Relaxed structures: Fm-3m MgO(100) on Fm-3m LuN(100)

5 cells of MgO(100) on 4 of LuN(100), with [031] along [011]; the film is strained by +0.8% and +0.8% in the plane and −0.2% along its normal. The learned potential PET-MAD placed the film on the substrate, for up to three pairs of terminations. DFT then relaxed up to 6 Å on each side of the interface, with the rest of the substrate held and the rest of the film rigid, and the same atoms of each slab alone.

The interface (40 Lu, 45 Mg, 40 N and 45 O atoms), relaxed in r2SCAN+rVV10:
170
Lattice="6.6692 0 0 0 6.6692 0 0 0 53.76" pbc="T T F"
N 0.001 0.001 6.581
N 3.335 0.001 6.581
Lu 1.668 1.668 6.58
Lu 5.003 1.668 6.58
N 0.001 3.335 6.581
N 3.335 3.335 6.581
Lu 1.668 5.002 6.58
Lu 5.003 5.002 6.58
N 1.667 1.67 8.862
N 5.002 1.67 8.862
Lu 0.002 3.334 8.881
Lu 3.336 3.334 8.881
N 1.667 5.004 8.862
N 5.002 5.004 8.862
Lu 0.002 6.668 8.881
Lu 3.336 6.668 8.881
N 0 0 11.222
N 3.335 0 11.222
Lu 1.667 1.667 11.222
Lu 5.002 1.667 11.222
N 0 3.335 11.222
N 3.335 3.335 11.222
Lu 1.667 5.002 11.222
Lu 5.002 5.002 11.222
Lu 0 0 13.579
Lu 3.335 0 13.579
N 1.667 1.667 13.579
N 5.002 1.667 13.579
Lu 0 3.335 13.579
Lu 3.335 3.335 13.579
N 1.667 5.002 13.579
N 5.002 5.002 13.579
N 0 0 15.937
N 3.335 0 15.937
Lu 1.667 1.667 15.937
Lu 5.002 1.667 15.937
N 0 3.335 15.937
N 3.335 3.335 15.937
Lu 1.667 5.002 15.937
Lu 5.002 5.002 15.937
Lu 0 0 18.295
Lu 3.335 0 18.295
N 1.667 1.667 18.295
N 5.002 1.667 18.295
Lu 0 3.335 18.295
Lu 3.335 3.335 18.295
N 1.667 5.002 18.295
N 5.002 5.002 18.295
N 0 0 20.653
N 3.335 0 20.653
Lu 1.667 1.667 20.653
Lu 5.002 1.667 20.653
N 0 3.335 20.653
N 3.335 3.335 20.653
Lu 1.667 5.002 20.653
Lu 5.002 5.002 20.653
Lu 0 0 23.011
Lu 3.335 0 23.011
N 1.667 1.667 23.011
N 5.002 1.667 23.011
Lu 0 3.335 23.011
Lu 3.335 3.335 23.011
N 1.667 5.002 23.011
N 5.002 5.002 23.011
N 3.34 0.016 25.372
Lu 1.677 1.663 25.369
Lu 4.994 1.67 25.36
N 3.318 3.338 25.371
N 6.666 3.318 25.378
Lu 1.676 4.997 25.359
Lu 4.993 5.003 25.361
N 0.016 6.668 25.378
N 4.984 1.705 27.625
Lu 6.606 3.27 27.648
N 1.654 4.982 27.617
N 4.992 5.027 27.617
Lu 0.076 6.602 27.645
Lu 3.415 0.071 27.695
N 1.671 1.644 27.738
Lu 3.259 3.393 27.7
Mg 1.754 1.501 30.194
O 3.753 0.713 30.372
O 6.481 2.219 30.436
O 2.549 3.466 30.36
O 1.039 6.189 30.448
Mg 4.529 2.784 30.506
Mg 3.135 5.42 30.537
Mg 5.724 0.114 30.573
Mg 0.466 4.221 30.557
O 5.139 4.791 30.613
O 5.772 0.165 32.595
Mg 3.749 0.803 32.568
O 1.794 1.484 32.568
Mg 6.491 2.148 32.565
O 4.459 2.775 32.576
Mg 2.469 3.442 32.568
O 0.493 4.151 32.591
Mg 5.125 4.796 32.614
O 3.101 5.466 32.582
Mg 1.121 6.186 32.568
Mg 5.786 0.149 34.671
O 3.784 0.801 34.672
Mg 1.789 1.477 34.674
O 6.462 2.148 34.67
Mg 4.46 2.796 34.671
O 2.465 3.472 34.672
Mg 0.468 4.146 34.671
O 5.125 4.805 34.668
Mg 3.115 5.473 34.671
O 1.118 6.15 34.67
O 5.792 0.14 36.761
Mg 3.791 0.807 36.761
O 1.79 1.474 36.761
Mg 6.458 2.141 36.761
O 4.458 2.808 36.761
Mg 2.457 3.475 36.761
O 0.456 4.142 36.761
Mg 5.125 4.809 36.761
O 3.124 5.476 36.761
Mg 1.123 6.143 36.761
Mg 5.792 0.14 38.849
O 3.791 0.807 38.849
Mg 1.79 1.474 38.849
O 6.458 2.141 38.849
Mg 4.458 2.808 38.849
O 2.457 3.475 38.849
Mg 0.456 4.142 38.849
O 5.125 4.809 38.849
Mg 3.124 5.476 38.849
O 1.123 6.143 38.849
O 5.792 0.14 40.937
Mg 3.791 0.807 40.937
O 1.79 1.474 40.937
Mg 6.458 2.141 40.937
O 4.458 2.808 40.937
Mg 2.457 3.475 40.937
O 0.456 4.142 40.937
Mg 5.125 4.809 40.937
O 3.124 5.476 40.937
Mg 1.123 6.143 40.937
Mg 5.789 0.139 43.027
O 3.789 0.806 43.011
Mg 1.787 1.473 43.027
O 6.456 2.14 43.011
Mg 4.455 2.807 43.027
O 2.455 3.474 43.011
Mg 0.454 4.141 43.027
O 5.122 4.808 43.011
Mg 3.121 5.475 43.027
O 1.121 6.142 43.011
O 5.788 0.139 45.095
Mg 3.788 0.806 45.114
O 1.787 1.473 45.095
Mg 6.455 2.14 45.114
O 4.454 2.807 45.095
Mg 2.454 3.474 45.114
O 0.453 4.141 45.095
Mg 5.122 4.808 45.114
O 3.12 5.475 45.095
Mg 1.12 6.141 45.114
Mg 5.788 0.138 47.193
O 3.788 0.806 47.212
Mg 1.787 1.472 47.193
O 6.455 2.14 47.212
Mg 4.455 2.806 47.193
O 2.454 3.473 47.212
Mg 0.453 4.14 47.193
O 5.122 4.807 47.212
Mg 3.121 5.474 47.193
O 1.12 6.141 47.212

The strained slab of Fm-3m MgO(100) alone (45 Mg and 45 O atoms), relaxed in r2SCAN+rVV10:
90
Lattice="6.6692 0 0 0 6.6692 0 0 0 30.24" pbc="T T F"
O 3.793 0.807 6.734
O 6.461 2.141 6.734
O 2.459 3.475 6.734
O 5.127 4.809 6.734
O 1.125 6.142 6.734
Mg 5.794 0.14 6.776
Mg 1.792 1.474 6.776
Mg 4.46 2.808 6.776
Mg 0.458 4.142 6.776
Mg 3.126 5.475 6.776
Mg 3.793 0.807 8.845
Mg 6.461 2.141 8.845
Mg 2.459 3.475 8.845
Mg 5.127 4.809 8.845
Mg 1.125 6.142 8.845
O 5.794 0.14 8.853
O 1.792 1.474 8.853
O 4.46 2.808 8.853
O 0.459 4.142 8.853
O 3.126 5.475 8.853
Mg 5.794 0.14 10.941
O 3.793 0.807 10.941
Mg 1.792 1.474 10.941
O 6.461 2.141 10.941
Mg 4.46 2.808 10.941
O 2.459 3.475 10.941
Mg 0.459 4.142 10.941
O 5.127 4.809 10.941
Mg 3.126 5.476 10.941
O 1.126 6.142 10.941
O 5.794 0.14 13.032
Mg 3.794 0.807 13.032
O 1.793 1.474 13.032
Mg 6.461 2.141 13.032
O 4.46 2.808 13.032
Mg 2.46 3.475 13.032
O 0.459 4.142 13.032
Mg 5.127 4.809 13.032
O 3.127 5.476 13.032
Mg 1.126 6.143 13.032
Mg 5.794 0.14 15.12
O 3.794 0.807 15.12
Mg 1.793 1.474 15.12
O 6.461 2.141 15.12
Mg 4.46 2.808 15.12
O 2.46 3.475 15.12
Mg 0.459 4.142 15.12
O 5.127 4.809 15.12
Mg 3.127 5.476 15.12
O 1.126 6.143 15.12
O 5.794 0.14 17.208
Mg 3.794 0.807 17.208
O 1.793 1.474 17.208
Mg 6.461 2.141 17.208
O 4.46 2.808 17.208
Mg 2.46 3.475 17.208
O 0.459 4.142 17.208
Mg 5.127 4.809 17.208
O 3.127 5.476 17.208
Mg 1.126 6.143 17.208
Mg 5.792 0.139 19.299
O 3.791 0.806 19.282
Mg 1.79 1.473 19.299
O 6.459 2.14 19.282
Mg 4.458 2.807 19.299
O 2.458 3.474 19.282
Mg 0.456 4.141 19.299
O 5.125 4.808 19.282
Mg 3.124 5.474 19.299
O 1.124 6.142 19.282
O 5.791 0.139 21.367
Mg 3.791 0.806 21.385
O 1.789 1.473 21.367
Mg 6.458 2.14 21.385
O 4.457 2.807 21.367
Mg 2.457 3.474 21.385
O 0.456 4.141 21.367
Mg 5.124 4.807 21.385
O 3.123 5.474 21.367
Mg 1.123 6.141 21.385
Mg 5.791 0.138 23.464
O 3.79 0.805 23.483
Mg 1.79 1.472 23.464
O 6.458 2.139 23.483
Mg 4.457 2.806 23.464
O 2.457 3.473 23.483
Mg 0.456 4.14 23.464
O 5.124 4.807 23.483
Mg 3.123 5.474 23.464
O 1.123 6.141 23.483
